Relaxed structures: P63mc CdS(11-20) on Pm-3m CsHgF3(110)

2 cells of CdS(11-20) on 3 of CsHgF3(110), with [0001] along [1-10]; the film is strained by −4.3% and −4.6% in the plane and +5.6% along its normal. The learned potential PET-MAD placed the film on the substrate, for up to three pairs of terminations. DFT then relaxed up to 6 Å on each side of the interface, with the rest of the substrate held and the rest of the film rigid, and the same atoms of each slab alone.

The interface (36 Cd, 21 Cs, 63 F, 21 Hg and 36 S atoms), relaxed in r2SCAN+rVV10:
177
Lattice="0 6.4665 0 -13.7176 0 0 0 0 56" pbc="T T F"
F -11.434 4.933 7.492
F -6.861 4.933 7.492
F -2.289 4.933 7.492
Hg -11.43 3.244 8.716
Hg -6.857 3.244 8.716
Hg -2.285 3.244 8.716
F -13.715 2.889 8.805
F -9.143 2.889 8.805
F -4.57 2.889 8.805
Cs -9.147 6.312 8.778
Cs -4.574 6.312 8.778
Cs -0.002 6.312 8.778
F -11.43 1.606 10.127
F -6.858 1.606 10.127
F -2.285 1.606 10.127
F -11.436 4.86 10.511
F -6.863 4.86 10.511
F -2.291 4.86 10.511
F -13.713 0.113 11.966
Hg -11.428 0.057 11.971
F -9.14 0.113 11.966
Hg -6.856 0.057 11.971
F -4.568 0.113 11.966
Hg -2.283 0.057 11.971
Cs -13.716 3.266 11.964
Cs -9.143 3.266 11.964
Cs -4.571 3.266 11.964
F -11.431 1.617 13.581
F -6.859 1.617 13.581
F -2.286 1.617 13.581
F -11.431 4.85 13.581
F -6.859 4.85 13.581
F -2.286 4.85 13.581
Cs -9.145 0 15.198
Cs -4.572 0 15.198
Cs 0 0 15.198
Hg -11.431 3.233 15.198
F -9.145 3.233 15.198
Hg -6.859 3.233 15.198
F -4.572 3.233 15.198
Hg -2.286 3.233 15.198
F 0 3.233 15.198
F -11.431 1.617 16.814
F -6.859 1.617 16.814
F -2.286 1.617 16.814
F -11.431 4.85 16.814
F -6.859 4.85 16.814
F -2.286 4.85 16.814
Hg -11.431 0 18.431
F -9.145 0 18.431
Hg -6.859 0 18.431
F -4.572 0 18.431
Hg -2.286 0 18.431
F 0 0 18.431
Cs -9.145 3.233 18.431
Cs -4.572 3.233 18.431
Cs 0 3.233 18.431
F -11.431 1.617 20.048
F -6.859 1.617 20.048
F -2.286 1.617 20.048
F -11.431 4.85 20.048
F -6.859 4.85 20.048
F -2.286 4.85 20.048
Cs -9.145 0 21.664
Cs -4.572 0 21.664
Cs 0 0 21.664
Hg -11.431 3.233 21.664
F -9.145 3.233 21.664
Hg -6.859 3.233 21.664
F -4.572 3.233 21.664
Hg -2.286 3.233 21.664
F 0 3.233 21.664
F -11.431 1.617 23.281
F -6.859 1.617 23.281
F -2.286 1.617 23.281
F -11.431 4.85 23.281
F -6.859 4.85 23.281
F -2.286 4.85 23.281
F -4.518 0.038 24.735
Hg -6.874 0.061 24.833
Cs -9.181 3.223 24.844
Cs -4.536 3.276 24.806
F -13.696 6.417 24.827
Cs -0.04 3.148 24.852
F -9.209 6.395 24.896
Hg -2.266 6.442 24.932
Hg -11.44 6.388 24.956
F -6.857 1.789 26.348
F -6.814 4.987 26.434
F -11.652 4.4 26.547
F -2.192 4.717 26.485
F -11.422 1.442 26.634
F -2.233 1.632 26.626
Cs -4.656 0.189 27.653
F -4.646 3.365 27.781
F -8.986 3.472 27.827
Cs -8.898 0.2 27.949
Cs -0.047 6.325 27.852
Hg -6.832 3.474 28.149
Hg -11.265 3.182 28.337
Hg -2.464 3.164 28.401
F -0.258 2.703 28.88
F -11.09 5.385 29.126
F -2.725 5.238 29.304
F -6.759 1.607 29.462
S -6.236 5.07 30.523
S -11.02 2.116 30.554
S -3.378 1.954 30.701
Cd -13.394 2.95 31.039
S -0.099 5.377 31.043
Cd -3.855 5.923 31.003
Cd -5.742 2.671 31.103
Cd -11.482 6.11 31.112
Cd -7.373 5.874 32.628
Cd -9.719 2.805 32.691
S -9.851 5.321 32.837
S -7.337 1.939 32.9
Cd -2.837 2.66 33.107
S -0.448 1.959 33.214
S -3.147 5.158 33.258
Cd -0.743 5.907 33.35
S -10.601 2.065 35.03
Cd -6.461 2.721 35.14
S -6.69 5.229 35.062
Cd -10.72 6.012 35.113
S -4.05 1.98 35.221
Cd -13.016 2.721 35.296
S -13.119 5.235 35.326
Cd -4.312 5.944 35.33
S -7.393 1.998 37.369
S -0.534 1.998 37.369
Cd -9.805 2.713 37.37
Cd -2.946 2.713 37.37
S -9.881 5.235 37.368
S -3.023 5.235 37.368
Cd -7.483 5.946 37.368
Cd -0.624 5.946 37.368
S -10.823 1.998 39.559
S -3.964 1.998 39.559
Cd -13.234 2.713 39.56
Cd -6.375 2.713 39.56
S -13.311 5.235 39.559
S -6.452 5.235 39.559
Cd -10.912 5.946 39.559
Cd -4.054 5.946 39.559
S -9.881 5.235 41.749
S -3.023 5.235 41.749
Cd -7.483 5.946 41.75
Cd -0.624 5.946 41.75
S -7.393 1.998 41.75
S -0.534 1.998 41.75
Cd -9.805 2.713 41.751
Cd -2.946 2.713 41.751
Cd -13.177 2.737 43.891
Cd -6.318 2.737 43.891
Cd -10.957 5.969 43.891
Cd -4.098 5.969 43.891
S -10.771 2.019 43.972
S -3.912 2.019 43.972
S -13.363 5.253 43.969
S -6.505 5.253 43.969
S -7.327 1.995 46.076
S -0.468 1.995 46.076
S -9.951 5.23 46.079
S -3.092 5.23 46.079
Cd -9.742 2.695 46.215
Cd -2.884 2.695 46.215
Cd -7.533 5.926 46.21
Cd -0.674 5.926 46.21
Cd -12.799 3.066 47.857
Cd -5.94 3.066 47.857
Cd -11.336 6.297 47.864
Cd -4.477 6.297 47.864
S -10.642 2.087 48.472
S -3.783 2.087 48.472
S -13.494 5.321 48.47
S -6.636 5.321 48.47

The strained slab of P63mc CdS(11-20) alone (36 Cd and 36 S atoms), relaxed in r2SCAN+rVV10:
72
Lattice="0 6.4665 0 -13.7176 0 0 0 0 32" pbc="T T F"
S -10.642 2.115 7.087
S -3.782 2.115 7.087
S -13.497 5.344 7.094
S -6.638 5.345 7.094
Cd -12.8 3.089 7.702
Cd -5.941 3.09 7.702
Cd -11.338 6.324 7.694
Cd -4.479 6.324 7.695
Cd -9.742 2.719 9.347
Cd -2.883 2.719 9.346
Cd -7.535 5.949 9.353
Cd -0.677 5.949 9.353
S -7.327 2.02 9.485
S -0.467 2.019 9.485
S -9.954 5.255 9.482
S -3.095 5.254 9.482
S -10.772 2.044 11.588
S -3.914 2.045 11.588
S -13.367 5.277 11.593
S -6.508 5.277 11.593
Cd -13.179 2.759 11.671
Cd -6.321 2.759 11.671
Cd -10.96 5.993 11.667
Cd -4.102 5.993 11.667
S -7.398 2.022 13.81
S -0.539 2.022 13.81
Cd -9.81 2.738 13.811
Cd -2.951 2.738 13.811
S -9.886 5.26 13.809
S -3.027 5.26 13.809
Cd -7.488 5.971 13.809
Cd -0.629 5.971 13.809
S -10.828 2.022 16
S -3.969 2.022 16
Cd -13.239 2.738 16.002
Cd -6.38 2.738 16.002
S -13.316 5.26 16
S -6.457 5.26 16
Cd -10.917 5.971 16
Cd -4.059 5.971 16
S -7.398 2.022 18.191
S -0.539 2.022 18.191
Cd -9.81 2.738 18.192
Cd -2.951 2.738 18.192
S -9.886 5.26 18.19
S -3.027 5.26 18.19
Cd -7.488 5.971 18.191
Cd -0.629 5.971 18.191
Cd -13.182 2.762 20.332
Cd -6.323 2.762 20.332
Cd -10.962 5.994 20.332
Cd -4.103 5.994 20.332
S -10.776 2.043 20.413
S -3.917 2.043 20.413
S -13.368 5.278 20.41
S -6.509 5.278 20.41
S -7.331 2.019 22.517
S -0.473 2.019 22.517
S -9.956 5.255 22.52
S -3.097 5.255 22.52
Cd -9.747 2.719 22.656
Cd -2.889 2.719 22.656
Cd -7.538 5.951 22.651
Cd -0.679 5.951 22.651
Cd -12.804 3.091 24.298
Cd -5.945 3.091 24.298
Cd -11.341 6.322 24.305
Cd -4.482 6.322 24.305
S -10.647 2.112 24.913
S -3.788 2.112 24.913
S -13.499 5.346 24.911
S -6.64 5.346 24.911
